Relaxed structures from a DFT study of an adatom of Se on free-standing monolayer WSe2 (2H) under 2% biaxial compression

They can include metastable forms and reference structures, such as a clean host or a free molecule. Learned potentials proposed many of the starting structures, and made any amorphous part.

A slab (Se73W36, charge -1, net moment 1 μB), relaxed in rev-vdW-DF2:
109
Lattice="19.4298 0 0 -9.7149 16.8267 0 0 0 19" pbc="T T F"
Se 0.001 1.867 6.604
Se 3.238 1.867 6.604
Se 6.476 1.869 6.611
Se 9.715 1.869 6.612
Se 12.953 1.869 6.612
Se 16.192 1.869 6.61
Se -1.617 4.675 6.611
Se 1.619 4.67 6.614
Se 4.855 4.674 6.611
Se 8.095 4.674 6.612
Se 11.334 4.674 6.613
Se 14.573 4.674 6.612
Se -3.237 7.479 6.615
Se 0.001 7.479 6.615
Se 3.238 7.479 6.615
Se 6.476 7.479 6.615
Se 9.715 7.479 6.612
Se 12.954 7.479 6.612
Se -4.856 10.284 6.61
Se -1.618 10.283 6.614
Se 1.619 10.283 6.615
Se 4.857 10.283 6.614
Se 8.094 10.285 6.61
Se 11.334 10.284 6.61
Se -6.479 13.089 6.604
Se -3.242 13.09 6.613
Se 0 13.087 6.614
Se 3.238 13.087 6.614
Se 6.481 13.09 6.613
Se 9.718 13.089 6.603
Se -8.095 15.892 6.569
Se -4.86 15.893 6.604
Se -1.62 15.89 6.611
Se 1.619 15.891 6.615
Se 4.858 15.89 6.61
Se 8.099 15.893 6.604
W 6.477 0 8.314
W 9.713 -0.001 8.318
W 12.955 -0.001 8.318
W 16.191 0 8.314
W -1.619 2.805 8.314
W 1.619 2.796 8.314
W 4.858 2.805 8.314
W 8.095 2.804 8.317
W 11.334 2.804 8.318
W 14.573 2.804 8.316
W -3.236 5.607 8.318
W 0.001 5.608 8.319
W 3.237 5.608 8.319
W 6.475 5.607 8.318
W 9.715 5.609 8.318
W 12.953 5.609 8.318
W -4.858 8.416 8.318
W -1.618 8.414 8.32
W 1.619 8.414 8.321
W 4.857 8.414 8.32
W 8.096 8.416 8.317
W 11.334 8.414 8.316
W -6.476 11.217 8.314
W -3.239 11.219 8.318
W 0 11.218 8.321
W 3.238 11.218 8.32
W 6.478 11.219 8.318
W 9.715 11.217 8.313
W -8.095 14.044 8.304
W -4.865 14.027 8.314
W -1.621 14.022 8.318
W 1.619 14.021 8.32
W 4.859 14.022 8.318
W 8.104 14.027 8.313
W -9.696 16.816 8.304
W -6.495 16.816 8.304
Se 0.001 1.858 10.024
Se 3.237 1.858 10.024
Se 6.473 1.868 10.02
Se 9.713 1.87 10.023
Se 12.955 1.87 10.023
Se 16.195 1.867 10.02
Se -1.617 4.669 10.024
Se 1.619 4.663 10.022
Se 4.855 4.669 10.024
Se 8.095 4.672 10.024
Se 11.334 4.674 10.023
Se 14.573 4.672 10.023
Se -3.239 7.478 10.023
Se 0 7.477 10.026
Se 3.238 7.477 10.026
Se 6.478 7.478 10.023
Se 9.716 7.48 10.023
Se 12.952 7.48 10.023
Se -4.86 10.288 10.024
Se -1.621 10.284 10.026
Se 1.619 10.283 10.026
Se 4.86 10.285 10.025
Se 8.099 10.288 10.023
Se 11.334 10.287 10.02
Se -6.486 13.094 10.023
Se -3.248 13.093 10.022
Se -0.002 13.088 10.026
Se 3.241 13.088 10.025
Se 6.487 13.093 10.021
Se 9.725 13.094 10.023
Se -8.096 15.892 10.033
Se -4.868 15.896 10.024
Se -1.625 15.892 10.024
Se 1.619 15.893 10.023
Se 4.863 15.892 10.023
Se 8.106 15.896 10.023
Se -8.097 15.89 12.431

A slab (Se73W36, charge -2), relaxed in rev-vdW-DF2:
109
Lattice="19.4298 0 0 -9.7149 16.8267 0 0 0 19" pbc="T T F"
Se -8.095 15.892 6.454
Se 0 1.849 6.568
Se 3.238 1.849 6.567
Se 6.479 1.871 6.559
Se 9.715 1.869 6.561
Se 12.953 1.869 6.562
Se 16.189 1.871 6.559
Se -1.614 4.672 6.558
Se 1.619 4.66 6.562
Se 4.852 4.672 6.558
Se 8.096 4.674 6.561
Se 11.334 4.674 6.562
Se 14.572 4.674 6.561
Se -3.237 7.479 6.564
Se 0.001 7.477 6.563
Se 3.238 7.477 6.563
Se 6.476 7.479 6.564
Se 9.715 7.478 6.561
Se 12.953 7.478 6.561
Se -4.857 10.288 6.558
Se -1.619 10.284 6.563
Se 1.619 10.283 6.562
Se 4.858 10.284 6.563
Se 8.095 10.288 6.559
Se 11.334 10.28 6.559
Se -6.494 13.097 6.568
Se -3.25 13.094 6.562
Se -0.001 13.087 6.563
Se 3.24 13.087 6.563
Se 6.488 13.094 6.562
Se 9.732 13.097 6.568
Se -4.875 15.901 6.567
Se -1.623 15.888 6.558
Se 1.619 15.891 6.565
Se 4.862 15.888 6.559
Se 8.113 15.902 6.568
W 6.484 0.008 8.265
W 16.184 0.009 8.265
W 1.619 2.793 8.266
W 4.869 2.806 8.265
W 8.096 2.805 8.266
W 11.334 2.804 8.268
W 14.572 2.805 8.266
W 17.799 2.807 8.265
W -3.234 5.606 8.267
W 0.004 5.604 8.267
W 3.234 5.605 8.267
W 6.473 5.606 8.267
W 9.715 5.609 8.268
W 12.953 5.609 8.268
W -4.858 8.418 8.267
W -1.618 8.414 8.268
W 1.619 8.415 8.269
W 4.856 8.414 8.268
W 8.096 8.418 8.267
W 11.334 8.412 8.266
W -3.24 11.223 8.267
W 0.002 11.217 8.269
W 3.237 11.217 8.269
W 6.478 11.223 8.268
W 9.719 11.207 8.265
W 12.95 11.206 8.265
W -4.867 14.027 8.266
W -1.625 14.02 8.267
W 1.619 14.021 8.268
W 4.863 14.021 8.268
W 8.106 14.028 8.266
W -8.096 14.114 8.262
W -9.635 16.78 8.262
W -6.556 16.781 8.261
W -0.004 16.824 8.267
W 3.243 16.824 8.267
Se 0 1.848 9.972
Se 3.238 1.848 9.972
Se 6.476 1.869 9.973
Se 9.713 1.87 9.974
Se 12.955 1.87 9.974
Se 16.192 1.869 9.973
Se -1.614 4.668 9.976
Se 1.619 4.657 9.973
Se 4.852 4.668 9.975
Se 8.095 4.672 9.974
Se 11.334 4.674 9.974
Se 14.573 4.672 9.974
Se -3.239 7.478 9.97
Se 0.001 7.475 9.974
Se 3.238 7.475 9.974
Se 6.477 7.478 9.97
Se 9.716 7.48 9.974
Se 12.952 7.48 9.974
Se -4.86 10.29 9.975
Se -1.621 10.285 9.974
Se 1.619 10.283 9.975
Se 4.86 10.285 9.974
Se 8.098 10.29 9.975
Se 11.334 10.283 9.973
Se -6.495 13.098 9.972
Se -3.253 13.096 9.973
Se -0.003 13.088 9.974
Se 3.241 13.088 9.974
Se 6.492 13.096 9.974
Se 9.734 13.098 9.972
Se -4.876 15.902 9.972
Se -1.627 15.89 9.975
Se 1.619 15.892 9.97
Se 4.865 15.89 9.976
Se 8.114 15.903 9.972
Se -8.096 15.892 10.089
Se -8.098 15.896 12.546
